Relaxed crystal structures

Co2GeSe (Pmn21), relaxed in r2SCAN+rVV10:
{"group": "Pmn2_1", "cell": {"a": 3.471, "b": 5.358, "c": 5.837}, "sites": [["Co", "2a", 0, 0.7519, 0.2], ["Co", "2a", 0, 0.2497, 0.3023], ["Ge", "2a", 0, 0.9562, 0.5971], ["Se", "2a", 0, 0.4445, 0.9246]]}

CoGeSe (P21/c), relaxed in r2SCAN+rVV10:
{"group": "P2_1/c", "cell": {"a": 5.945, "b": 5.88, "c": 5.994, "beta": 116.67}, "sites": [["Co", "4e", 0.2659, -0.0019, 0.2824], ["Ge", "4e", 0.3478, 0.352, 0.1675], ["Se", "4e", 0.1579, 0.6253, 0.3637]]}

Co2GeSe (Pmc21), relaxed in r2SCAN+rVV10:
{"group": "Pmc2_1", "cell": {"a": 3.555, "b": 5.87, "c": 5.221}, "sites": [["Co", "2a", 0, 0.9525, 0.003], ["Co", "2b", 0.5, 0.5406, 0.9974], ["Ge", "2a", 0, 0.3466, 0.211], ["Se", "2b", 0.5, 0.1735, 0.8003]]}

Ni2GeSe (Pmma), relaxed in r2SCAN+rVV10:
{"group": "Pmma", "cell": {"a": 5.043, "b": 3.629, "c": 6.24}, "sites": [["Ni", "2a", 0, 0, 0], ["Ni", "2d", 0, 0.5, 0.5], ["Ge", "2e", 0.25, 0, 0.3396], ["Se", "2f", 0.25, 0.5, 0.8297]]}

GeNbSe (C2/m), relaxed in r2SCAN+rVV10:
{"group": "C2/m", "cell": {"a": 9.549, "b": 3.404, "c": 7.989, "beta": 121.23}, "sites": [["Nb", "4i", 0.1567, 0, 0.2083], ["Ge", "4i", 0.3849, 0, 0.0867], ["Se", "4i", 0.1426, 0, 0.5363]]}

GeNbSe (C2/m), relaxed in r2SCAN+rVV10:
{"group": "C2/m", "cell": {"a": 9.333, "b": 3.401, "c": 7.875, "beta": 118.02}, "sites": [["Nb", "4i", 0.153, 0, 0.1829], ["Se", "4i", 0.4143, 0, 0.1205], ["Ge", "4i", 0.1516, 0, 0.5278]]}

Ti2GeSe (Pmma), relaxed in r2SCAN+rVV10:
{"group": "Pmma", "cell": {"a": 6.174, "b": 3.632, "c": 6.32}, "sites": [["Ti", "2a", 0, 0, 0], ["Ti", "2d", 0, 0.5, 0.5], ["Ge", "2e", 0.25, 0, 0.3352], ["Se", "2f", 0.25, 0.5, 0.832]]}

Th2GeSe (I41/amd), relaxed in r2SCAN+rVV10:
{"group": "I4_1/amd", "origin": 2, "cell": {"a": 5.996, "c": 12.056}, "sites": [["Th", "8e", 0, 0.25, 0.1205], ["Ge", "4a", 0, 0.75, 0.125], ["Se", "4b", 0, 0.25, 0.375]]}

Pa2GeSe (I41/amd), relaxed in r2SCAN+rVV10:
{"group": "I4_1/amd", "origin": 2, "cell": {"a": 5.769, "c": 11.561}, "sites": [["Pa", "8e", 0, 0.25, 0.124], ["Ge", "4a", 0, 0.75, 0.125], ["Se", "4b", 0, 0.25, 0.375]]}

Pa3GeSe2 (Immm), relaxed in r2SCAN+D4:
{"group": "Immm", "cell": {"a": 4.159, "b": 11.973, "c": 5.752}, "sites": [["Ge", "2a", 0, 0, 0], ["Se", "4g", 0, 0.3342, 0], ["Pa", "2c", 0.5, 0.5, 0], ["Pa", "4h", 0, 0.3332, 0.5]]}

U2GeSe (C2/c), relaxed in r2SCAN+D4:
{"group": "C2/c", "cell": {"a": 8.5, "b": 8.105, "c": 6.998, "beta": 122.91}, "sites": [["U", "8f", 0.2495, 0.126, 0.2492], ["Ge", "4e", 0, 0.8763, 0.25], ["Se", "4e", 0, 0.3761, 0.25]]}
